Relaxed structures: P63/mmc Ti2AlC(0001) on P43212 ZnP2(001)

10 cells of Ti2AlC(0001) on 3 of ZnP2(001), with [1-100] along [100]; the film is strained by −1.0% and −4.7% in the plane and +1.6% along its normal. The learned potential PET-MAD placed the film on the substrate, for up to three pairs of terminations. DFT then relaxed up to 6 Å on each side of the interface, with the rest of the substrate held and the rest of the film rigid, and the same atoms of each slab alone.

The strained slab of P63/mmc Ti2AlC(0001) alone (20 Al, 20 C and 40 Ti atoms), relaxed in r2SCAN+rVV10:
80
Lattice="5.0366 0 0 0 15.1099 0 0 0 25.6" pbc="T T F"
Ti 0.016 0.816 7.022
Ti 2.535 2.327 7.022
Ti 0.016 3.838 7.022
Ti 2.535 5.349 7.022
Ti 0.016 6.86 7.022
Ti 2.535 8.371 7.022
Ti 0.016 9.882 7.022
Ti 2.535 11.393 7.022
Ti 0.016 12.904 7.022
Ti 2.535 14.415 7.022
C 3.366 0.816 8.184
C 0.848 2.327 8.184
C 3.366 3.838 8.184
C 0.848 5.349 8.184
C 3.366 6.86 8.184
C 0.848 8.371 8.184
C 3.366 9.882 8.184
C 0.848 11.393 8.184
C 3.366 12.904 8.184
C 0.848 14.415 8.184
Ti 1.679 0.816 9.371
Ti 4.197 2.327 9.371
Ti 1.679 3.838 9.371
Ti 4.197 5.349 9.371
Ti 1.679 6.86 9.371
Ti 4.197 8.371 9.371
Ti 1.679 9.882 9.371
Ti 4.197 11.393 9.371
Ti 1.679 12.904 9.371
Ti 4.197 14.415 9.371
Al 5.003 0.817 11.67
Al 2.485 2.328 11.67
Al 5.003 3.839 11.67
Al 2.485 5.35 11.67
Al 5.003 6.861 11.67
Al 2.485 8.372 11.67
Al 5.003 9.883 11.67
Al 2.485 11.394 11.67
Al 5.003 12.905 11.67
Al 2.485 14.416 11.67
Ti 1.654 0.814 13.944
Ti 4.172 2.325 13.944
Ti 1.654 3.836 13.944
Ti 4.172 5.346 13.944
Ti 1.654 6.858 13.944
Ti 4.172 8.368 13.944
Ti 1.654 9.88 13.944
Ti 4.172 11.391 13.944
Ti 1.654 12.902 13.944
Ti 4.172 14.413 13.944
C 3.341 0.813 15.116
C 0.822 2.324 15.116
C 3.341 3.834 15.116
C 0.822 5.345 15.116
C 3.341 6.856 15.116
C 0.822 8.367 15.116
C 3.341 9.878 15.116
C 0.822 11.389 15.116
C 3.341 12.9 15.116
C 0.822 14.411 15.116
Ti 5.027 0.813 16.297
Ti 2.508 2.324 16.297
Ti 5.027 3.835 16.297
Ti 2.508 5.346 16.297
Ti 5.027 6.857 16.297
Ti 2.508 8.368 16.297
Ti 5.027 9.879 16.297
Ti 2.508 11.39 16.297
Ti 5.027 12.9 16.297
Ti 2.508 14.412 16.297
Al 1.682 0.813 18.56
Al 4.2 2.324 18.56
Al 1.682 3.835 18.56
Al 4.2 5.346 18.56
Al 1.682 6.857 18.56
Al 4.2 8.368 18.56
Al 1.682 9.879 18.56
Al 4.2 11.39 18.56
Al 1.682 12.901 18.56
Al 4.2 14.412 18.56
